Relaxed structures: P42/mnm CoF2(100) on P-4m2 Ga2AsP(100) [zincblende (110)]

3 cells of CoF2(100) on 2 of Ga2AsP(100), with [01-1] along [001]; the film is strained by +0.7% and −2.1% in the plane and +1.2% along its normal. The learned potential PET-MAD placed the film on the substrate, for up to three pairs of terminations. DFT then relaxed up to 6 Å on each side of the interface, with the rest of the substrate held and the rest of the film rigid, and the same atoms of each slab alone.

The interface (12 As, 24 Co, 48 F, 24 Ga and 12 P atoms), relaxed in r2SCAN+rVV10:
120
Lattice="0 5.5611 0 -7.8245 0 0 0 0 56" pbc="T T F"
As -3.912 0.17 7.108
As 0 0.17 7.108
Ga -5.869 4.547 7.843
Ga -1.956 4.547 7.843
Ga -7.818 1.435 9.229
Ga -3.906 1.435 9.229
P -5.863 2.784 9.377
P -1.951 2.784 9.377
As -7.821 0.038 11.269
As -3.908 0.038 11.269
Ga -5.864 4.15 11.327
Ga -1.952 4.15 11.327
Ga -3.912 1.439 13.254
Ga 0 1.439 13.254
P -5.868 2.781 13.254
P -1.956 2.781 13.254
As -3.912 0 15.21
As 0 0 15.21
Ga -5.868 4.122 15.21
Ga -1.956 4.122 15.21
Ga -3.912 1.439 17.167
Ga 0 1.439 17.167
P -5.868 2.781 17.167
P -1.956 2.781 17.167
As -3.912 0 19.123
As 0 0 19.123
Ga -5.868 4.122 19.123
Ga -1.956 4.122 19.123
Ga -3.912 1.439 21.079
Ga 0 1.439 21.079
P -5.868 2.781 21.079
P -1.956 2.781 21.079
As -3.912 0 23.035
As 0 0 23.035
Ga -5.868 4.122 23.035
Ga -1.956 4.122 23.035
Ga -3.897 1.418 24.988
Ga -0.014 1.459 24.966
P -5.857 2.76 24.976
P -1.966 2.794 25.014
Ga -5.875 4.117 26.911
As 0 5.528 26.873
Ga -1.949 4.111 27.013
As -3.918 5.555 26.952
Ga -7.763 1.448 28.741
Ga -3.928 1.631 28.754
P -5.929 2.882 28.916
P -1.878 2.759 28.994
F -4.149 0.297 30.103
F -7.498 0.221 30.2
Co -6.49 4.199 30.783
F -3.938 2.876 31.075
Co -1.929 3.125 31.319
Co -4.332 1.087 31.863
F -7.807 3.215 31.973
F -2.391 1.344 32.212
F -5.356 4.977 32.246
F -2.625 4.201 32.862
F -7.8 0.47 33.003
F -5.318 2.251 33.053
Co -1.774 0.268 33.759
Co -7.184 2.17 33.76
Co -4.511 3.996 33.778
F -3.766 0.212 34.528
F -1.18 2.054 34.63
F -6.377 3.848 34.645
F -6.371 1.093 35.298
F -3.745 2.939 35.251
F -1.157 4.783 35.302
Co -4.512 1.234 36.133
Co -1.904 3.088 36.133
Co -7.12 4.942 36.133
F -2.691 1.427 37.043
F -0.083 3.281 37.043
F -5.299 5.135 37.043
F -0.083 0.5 37.566
F -5.299 2.354 37.566
F -2.691 4.207 37.566
Co -1.904 0.307 38.477
Co -7.121 2.161 38.477
Co -4.512 4.014 38.477
F -3.724 0.113 39.389
F -1.116 1.967 39.389
F -6.332 3.821 39.389
F -6.332 1.04 39.91
F -3.724 2.894 39.91
F -1.116 4.748 39.91
Co -4.512 1.234 40.822
Co -1.904 3.088 40.822
Co -7.12 4.942 40.822
F -2.691 1.427 41.732
F -0.083 3.281 41.732
F -5.299 5.135 41.732
F -0.083 0.5 42.255
F -5.299 2.354 42.255
F -2.691 4.207 42.255
Co -1.904 0.307 43.166
Co -7.121 2.161 43.166
Co -4.512 4.014 43.166
F -3.741 0.134 44.06
F -1.133 1.988 44.06
F -6.349 3.842 44.06
F -6.351 1.065 44.643
F -3.743 2.918 44.643
F -1.135 4.772 44.643
Co -4.51 1.233 45.532
Co -1.902 3.086 45.532
Co -7.118 4.94 45.532
F -2.646 1.369 46.392
F -0.037 3.222 46.392
F -5.254 5.076 46.392
F -0.011 0.398 47.071
F -5.228 2.252 47.071
F -2.619 4.106 47.071
Co -1.925 0.347 47.932
Co -7.141 2.201 47.932
Co -4.533 4.055 47.932
F -0.961 1.759 48.872
F -6.178 3.612 48.872
F -3.57 5.466 48.872

The strained slab of P42/mnm CoF2(100) alone (24 Co and 48 F atoms), relaxed in r2SCAN+rVV10:
72
Lattice="0 5.5611 0 -7.8245 0 0 0 0 32" pbc="T T F"
F -6.186 0.827 6.777
F -3.575 2.678 6.775
F -0.969 4.536 6.778
Co -4.527 1.254 7.719
Co -1.919 3.107 7.719
Co -7.136 4.961 7.72
F -2.621 1.322 8.591
F -0.011 3.174 8.588
F -5.229 5.029 8.59
F -0.039 0.43 9.262
F -5.256 2.285 9.26
F -2.648 4.137 9.261
Co -1.897 0.285 10.124
Co -7.114 2.139 10.124
Co -4.506 3.993 10.124
F -3.739 0.118 11.01
F -1.131 1.972 11.009
F -6.348 3.826 11.009
F -6.346 1.042 11.595
F -3.738 2.896 11.594
F -1.129 4.748 11.593
Co -4.512 1.218 12.486
Co -1.904 3.072 12.486
Co -7.12 4.926 12.486
F -2.691 1.411 13.396
F -0.083 3.265 13.396
F -5.299 5.118 13.396
F -0.082 0.484 13.919
F -5.299 2.337 13.919
F -2.691 4.191 13.919
Co -1.904 0.291 14.83
Co -7.12 2.144 14.83
Co -4.512 3.998 14.83
F -3.724 0.097 15.742
F -1.116 1.951 15.742
F -6.332 3.804 15.742
F -6.332 1.024 16.263
F -3.724 2.878 16.263
F -1.116 4.731 16.263
Co -4.512 1.218 17.175
Co -1.904 3.072 17.175
Co -7.12 4.926 17.175
F -2.691 1.411 18.085
F -0.083 3.265 18.085
F -5.299 5.118 18.085
F -0.082 0.484 18.608
F -5.299 2.337 18.608
F -2.691 4.191 18.608
Co -1.904 0.291 19.519
Co -7.12 2.144 19.519
Co -4.512 3.998 19.519
F -3.741 0.118 20.413
F -1.133 1.972 20.413
F -6.349 3.825 20.413
F -6.351 1.048 20.996
F -3.743 2.902 20.996
F -1.135 4.756 20.996
Co -4.509 1.216 21.885
Co -1.901 3.07 21.885
Co -7.118 4.924 21.885
F -2.645 1.352 22.745
F -0.037 3.206 22.745
F -5.253 5.06 22.745
F -0.011 0.382 23.424
F -5.227 2.236 23.424
F -2.619 4.09 23.424
Co -1.925 0.331 24.285
Co -7.141 2.185 24.285
Co -4.533 4.039 24.285
F -0.961 1.742 25.225
F -6.178 3.596 25.225
F -3.569 5.45 25.225

The interface (12 As, 24 Co, 48 F, 24 Ga and 12 P atoms), relaxed in r2SCAN+rVV10:
120
Lattice="0 5.5611 0 -7.8245 0 0 0 0 56" pbc="T T F"
P -5.868 2.947 7.114
P -1.956 2.947 7.114
Ga -3.914 1.808 7.655
Ga -0.001 1.808 7.655
Ga -5.863 4.116 9.181
Ga -1.951 4.116 9.181
As -7.82 5.553 9.225
As -3.908 5.553 9.225
Ga -7.823 1.444 11.196
Ga -3.91 1.444 11.196
P -5.867 2.796 11.182
P -1.955 2.796 11.182
As -3.912 0 13.143
As 0 0 13.143
Ga -5.868 4.122 13.143
Ga -1.956 4.122 13.143
Ga -3.912 1.439 15.099
Ga 0 1.439 15.099
P -5.868 2.781 15.099
P -1.956 2.781 15.099
As -3.912 0 17.055
As 0 0 17.055
Ga -5.868 4.122 17.055
Ga -1.956 4.122 17.055
Ga -3.912 1.439 19.012
Ga 0 1.439 19.012
P -5.868 2.781 19.012
P -1.956 2.781 19.012
As -3.912 0 20.968
As 0 0 20.968
Ga -5.868 4.122 20.968
Ga -1.956 4.122 20.968
Ga -3.912 1.439 22.924
Ga 0 1.439 22.924
P -5.868 2.781 22.924
P -1.956 2.781 22.924
Ga -5.88 4.153 24.842
As -0.009 0.026 24.918
Ga -1.942 4.121 24.858
As -3.901 5.559 24.887
P -5.869 2.765 26.748
Ga -3.924 1.446 26.848
P -1.96 2.781 26.803
Ga -7.815 1.44 26.931
Ga -5.816 4.197 28.572
Ga -1.957 4.342 28.56
As -7.751 0.025 28.947
As -3.958 0.124 28.879
F -2.188 3.122 30.013
F -5.595 2.977 30.055
Co -4.575 1.488 30.813
F -1.996 0.248 31.075
Co -0.01 0.409 31.369
Co -2.466 4.004 31.737
F -5.893 0.52 31.994
F -3.42 2.321 32.22
F -0.529 4.178 32.198
F -0.689 1.485 32.909
F -5.904 3.356 32.96
F -3.398 5.13 33.017
Co -2.588 1.314 33.765
Co -7.696 3.147 33.758
Co -5.259 5.033 33.754
F -1.844 3.07 34.546
F -4.457 1.165 34.625
F -7.086 4.929 34.617
F -1.831 0.248 35.242
F -7.055 2.101 35.295
F -4.453 3.964 35.283
Co -7.809 0.4 36.124
Co -5.2 2.254 36.124
Co -2.592 4.108 36.124
F -5.988 0.593 37.034
F -3.379 2.447 37.034
F -0.771 4.301 37.034
F -0.771 1.52 37.557
F -5.987 3.373 37.557
F -3.379 5.227 37.557
Co -2.593 1.327 38.468
Co -7.809 3.18 38.468
Co -5.201 5.034 38.468
F -4.412 1.133 39.38
F -1.804 2.987 39.38
F -7.021 4.84 39.38
F -1.804 0.206 39.901
F -7.021 2.06 39.901
F -4.412 3.914 39.901
Co -7.809 0.4 40.813
Co -5.2 2.254 40.813
Co -2.592 4.108 40.813
F -5.988 0.593 41.723
F -3.379 2.447 41.723
F -0.771 4.301 41.723
F -0.771 1.52 42.246
F -5.987 3.373 42.246
F -3.379 5.227 42.246
Co -2.593 1.327 43.157
Co -7.809 3.18 43.157
Co -5.201 5.034 43.157
F -4.43 1.154 44.051
F -1.821 3.008 44.051
F -7.038 4.862 44.051
F -1.823 0.23 44.634
F -7.04 2.084 44.634
F -4.432 3.938 44.634
Co -7.806 0.399 45.523
Co -5.198 2.252 45.523
Co -2.59 4.106 45.523
F -5.942 0.534 46.383
F -3.334 2.388 46.383
F -0.726 4.242 46.383
F -0.7 1.418 47.062
F -5.916 3.272 47.062
F -3.308 5.125 47.062
Co -2.613 1.367 47.923
Co -0.005 3.221 47.923
Co -5.221 5.075 47.923
F -4.258 0.924 48.863
F -1.65 2.778 48.863
F -6.866 4.632 48.863
